Relaxed structures from a DFT study of interstitial H in amorphous Ga-Zn oxide (Ga:Zn = 2:1)

They can include metastable forms and reference structures, such as a clean host or a free molecule. Learned potentials proposed many of the starting structures, and made any amorphous part.

A periodic cell (Ga48HO96Zn24, charge -1), relaxed in HSE06:
169
Lattice="12.8389 0 0 0 12.8389 0 0 0 12.8389" pbc="T T T"
Zn 9.229 7.841 0.076
O 11.176 10.782 0.204
Zn 4.52 8.222 0.27
O 11.806 2.075 0.405
Ga 12.458 3.797 0.357
O 0.7 12.528 0.411
O 4.914 6.371 0.639
O 5.245 12.266 0.551
O 5.906 9.548 0.678
O 6.954 4.581 0.751
H 2.13 6.124 0.769
Ga 10.058 1.402 0.862
Zn 3.378 11.381 0.891
O 9.205 12.534 0.91
Zn 2.756 2.858 0.965
Ga 11.97 6.716 1.08
O 7.666 7.601 1.238
O 3.148 9.267 1.225
Ga 7.271 2.857 1.351
O 2.33 5.464 1.438
O 10.726 8.088 1.405
Ga 12.795 0.922 1.516
O 9.065 2.724 1.672
O 11.78 4.87 1.719
Ga 1.374 8.93 1.655
Ga 11.269 9.814 1.763
Ga 7.267 5.96 1.973
O 1.3 1.975 2.142
O 0.606 7.29 2.078
O 4.048 3.733 2.162
Ga 4.19 5.625 2.161
Ga 7.016 9.075 2.156
O 0.175 10.231 2.318
O 7.424 10.897 2.387
O 11.197 0.734 2.451
Zn 5.793 11.954 2.518
Zn 10.152 4.119 2.599
Ga 8.985 11.821 2.628
O 8.923 5.632 2.759
O 3.849 11.55 2.826
O 6.469 2.388 2.962
O 5.874 5.797 3.122
Zn 3.89 9.528 3.076
O 10.206 10.546 3.054
Ga 1.568 6.032 3.175
O 3.332 6.6 3.523
O 5.634 8.96 3.473
Ga 4.824 2.987 3.627
O 2.116 9.258 3.737
O 8.764 0.4 3.828
Ga 1.767 2.497 3.805
O 1.4 4.332 3.936
O 8.156 8.386 3.911
Ga 0.925 10.657 4.025
Ga 10.472 1.299 4.07
O 3.456 1.722 4.068
Ga 9.127 6.815 4.133
O 5.715 0.07 4.198
O 10.21 3.08 4.246
Ga 7.137 1.222 4.322
Ga 3.612 12.687 4.322
O 1.643 12.317 4.392
O 10.743 7.606 4.488
Zn 4.938 6.01 4.82
Zn 10.44 9.597 4.751
O 0.84 6.682 4.855
Ga 6.715 8.808 4.95
O 4.901 4.034 5.117
Zn 2.345 7.911 5.188
O 12.382 10.254 5.17
O 0.711 2.342 5.293
O 11.355 0.478 5.405
Zn 8.892 3.65 5.535
Ga 12.015 6.833 5.517
O 8.713 5.668 5.558
Zn 0.421 0.467 5.683
O 7.367 2.388 5.695
Ga 0.624 4.174 5.655
O 6.365 7.312 6.026
O 6.721 10.294 6.016
O 11.84 5.062 6.115
O 3.906 12.079 6.127
O 3.738 6.88 6.174
O 9.817 10.481 6.319
Zn 5.804 3.296 6.594
O 1.792 9.136 6.578
Zn 10.681 12.077 6.585
Ga 0.056 9.554 6.778
Ga 7.882 6.584 6.909
Ga 5.344 11.137 6.897
O 1.815 4.383 7.02
O 11.926 7.953 7.031
O 8.803 8.136 7.22
Ga 3.121 5.644 7.339
Zn 5 7.939 7.292
Zn 8.245 10.077 7.27
O 1.191 0.082 7.403
O 9.591 3.439 7.398
Ga 2.999 0 7.571
Ga 10.916 4.649 7.743
O 4.564 9.706 7.733
O 4.343 4.407 7.943
O 3.757 1.566 8.033
Ga 10.414 7.924 8.075
Zn 2.653 9.669 8.114
O 5.925 12.341 8.166
Zn 2.822 3.168 8.343
O 12.809 10.503 8.3
O 6.538 2.981 8.401
O 7.513 5.6 8.376
O 11.069 12.398 8.427
O 10.193 6.164 8.602
Ga 8.364 2.938 8.678
O 12.378 4.234 8.728
O 2.198 6.547 8.677
Zn 5.515 1.361 8.806
O 4.891 6.944 8.962
O 2.738 11.542 9.006
Zn 5.823 4.825 9.081
O 7.781 10.515 9.115
Ga 0.828 12.151 9.105
Ga 0.781 5.486 9.254
O 8.464 1.22 9.4
O 10.379 9.214 9.419
Ga 11.344 10.829 9.502
Ga 10.158 0.551 9.671
Zn 0.191 2.554 9.733
Ga 6.537 11.741 9.816
O 11.169 2.054 9.904
O 1.807 3.972 9.885
Ga 8.701 5.938 9.897
O 7.812 7.758 9.986
O 2.506 9.024 10.033
O 1.139 0.911 10.066
O 8.922 4.041 10.116
Ga 3.364 7.326 10.067
Ga 8.67 9.368 10.225
O 12.679 6.756 10.261
Ga 6.104 7.342 10.345
O 5.757 0.67 10.608
Ga 3.427 10.604 10.555
O 12.823 11.248 10.605
O 10.132 11.824 10.68
O 6.438 5.564 10.849
O 5.259 10.729 10.778
Ga 10.231 3.131 11.058
Zn 0.997 8.016 11.246
O 4.717 8.064 11.223
Zn 7.683 1.108 11.367
O 2.384 6.442 11.422
O 9.666 6.569 11.423
Ga 2.504 4.577 11.526
Ga 11.475 6.209 11.589
O 7.555 11.851 11.585
O 11.488 4.311 11.667
Zn 1.902 0.465 11.767
O 4.194 4.002 11.825
O 9.419 1.765 11.967
O 8.844 9.579 12.034
O 2.662 11.427 11.959
Ga 5.046 1.012 12.331
Ga 9.463 11.336 12.311
Ga 5.573 5.02 12.388
Ga 0.098 10.983 12.413
Ga 6.167 10.957 12.439
O 1.34 3.64 12.612
O 3.332 1.376 12.69
O 0.678 9.214 12.702
O 6.556 1.933 12.805

A periodic cell (Ga48O96Zn24), relaxed in r2SCAN:
168
Lattice="12.8389 0 0 0 12.8389 0 0 0 12.8389" pbc="T T T"
Zn 9.351 7.799 0.049
O 1.301 3.967 0.072
O 11.157 10.759 0.216
O 0.626 12.543 0.309
O 11.81 2.223 0.443
Zn 4.37 8.089 0.361
Ga 12.369 3.995 0.455
O 5.822 9.465 0.502
O 5.21 12.243 0.523
O 7.1 4.549 0.73
Zn 2.828 2.831 0.844
O 5.41 6.478 0.807
Ga 10.093 1.392 0.881
Zn 3.391 11.223 0.923
O 9.201 12.544 0.887
Ga 7.258 2.81 1.34
O 2.721 6.101 1.266
O 10.852 8.06 1.337
O 3.135 9.194 1.333
Ga 12.812 0.964 1.446
O 7.901 7.69 1.41
Ga 1.347 8.781 1.604
O 9.041 2.649 1.7
Ga 11.295 9.82 1.775
O 11.601 4.92 1.873
Ga 7.245 6.016 1.936
Ga 6.938 9.14 1.925
O 1.461 1.823 2.003
O 4.012 3.788 2.161
Ga 4.356 5.681 2.196
Ga 11.639 6.713 2.282
O 0.583 7.21 2.28
O 0.216 10.127 2.323
O 7.387 10.908 2.261
O 11.231 0.735 2.428
Zn 5.78 12.002 2.494
Ga 8.945 11.829 2.576
Zn 10.001 4.024 2.703
O 8.876 5.607 2.798
O 3.893 11.441 2.838
O 6.436 2.331 2.937
O 10.165 10.544 3.021
Ga 1.783 6.005 3.087
O 5.985 5.675 3.22
Zn 3.949 9.405 3.188
O 5.804 8.872 3.416
Ga 4.808 2.983 3.611
O 3.468 6.585 3.622
Ga 1.807 2.443 3.658
O 1.452 4.284 3.692
O 8.761 0.358 3.824
O 2.188 9.187 3.882
O 3.474 1.663 4.012
Ga 0.936 10.551 4.036
Ga 10.493 1.219 4.091
O 11.036 6.937 4.064
O 5.74 0.011 4.215
Ga 9.177 6.686 4.229
Ga 7.134 1.204 4.334
O 10.185 2.993 4.321
O 1.631 12.239 4.35
Ga 3.59 12.627 4.295
O 8.613 8.435 4.389
Zn 10.215 9.834 4.807
Zn 5.009 5.938 4.897
Ga 6.879 8.78 4.923
O 0.955 6.393 4.982
O 0.628 2.332 5.053
O 4.879 3.965 5.147
O 12.294 10.075 5.053
Zn 2.36 7.795 5.263
O 11.377 0.337 5.392
Ga 0.714 4.178 5.494
Ga 12.094 6.642 5.549
Zn 0.456 0.479 5.583
O 7.365 2.359 5.723
Zn 8.924 3.569 5.657
O 8.844 5.625 5.713
O 6.385 7.275 5.966
O 6.769 10.293 5.962
O 3.87 12.038 6.092
O 11.897 4.924 6.241
O 3.764 6.786 6.226
O 9.892 10.534 6.531
Zn 5.772 3.236 6.636
O 1.649 8.954 6.639
Ga 12.766 9.454 6.707
Ga 5.347 11.122 6.806
Zn 10.85 12.105 6.806
O 1.87 4.168 6.884
Ga 7.848 6.573 6.945
O 11.686 7.897 6.855
O 1.163 0.07 7.327
Ga 3.053 5.496 7.284
Zn 5.004 7.904 7.256
O 8.676 8.154 7.34
Zn 8.213 10.117 7.299
O 9.644 3.421 7.505
Ga 2.97 12.804 7.55
O 4.54 9.682 7.617
Ga 10.942 4.668 7.839
O 3.754 1.52 8.007
O 4.312 4.321 7.968
Zn 2.631 9.694 8.002
Ga 10.317 7.934 8.093
O 5.928 12.312 8.095
O 12.636 10.474 8.175
O 6.557 2.948 8.445
Zn 2.757 3.073 8.417
O 7.455 5.567 8.391
O 2.154 6.465 8.584
O 11.343 12.525 8.616
Zn 5.512 1.327 8.747
Ga 8.38 2.919 8.757
O 10.122 6.202 8.759
O 2.675 11.499 8.946
O 4.87 6.971 8.963
Ga 0.656 12.139 8.993
Zn 5.752 4.831 9.056
O 7.793 10.536 9.137
O 12.093 4.669 9.26
O 8.565 1.191 9.436
O 10.32 9.181 9.469
Ga 0.954 5.511 9.649
Ga 11.318 10.759 9.561
Ga 10.285 0.623 9.833
O 1.677 3.78 9.829
Ga 6.503 11.723 9.764
Ga 3.242 7.284 9.94
O 2.469 9.016 9.943
O 11.265 2.164 10.025
Zn 0.295 2.498 9.959
O 1.071 0.741 10.097
Ga 8.368 5.906 10.057
O 7.64 7.8 10.072
O 8.899 4.037 10.206
O 12.594 7.014 10.222
Ga 8.602 9.346 10.264
Ga 5.941 7.391 10.422
Ga 11.157 5.956 10.547
Ga 3.375 10.594 10.49
O 5.779 0.603 10.551
O 0.044 10.96 10.571
O 5.235 10.632 10.693
O 10.171 11.819 10.715
O 6.471 5.568 10.839
O 2.049 6.394 11.145
Zn 0.852 8.303 11.071
Ga 10.247 3.183 11.182
Zn 7.715 1.061 11.349
O 4.456 7.793 11.336
O 9.597 6.576 11.364
O 7.547 11.817 11.587
Zn 1.944 0.357 11.737
O 11.325 4.526 11.841
O 9.474 1.707 11.963
O 2.703 11.353 11.984
O 4.085 4.307 12.116
O 8.843 9.543 12.072
Ga 5.059 0.968 12.272
Ga 9.433 11.31 12.321
Ga 5.689 5.035 12.449
Ga 6.107 10.946 12.365
Ga 0.069 10.955 12.407
O 3.349 1.438 12.486
Ga 2.55 5.259 12.48
O 6.552 1.937 12.739
O 0.693 9.202 12.72
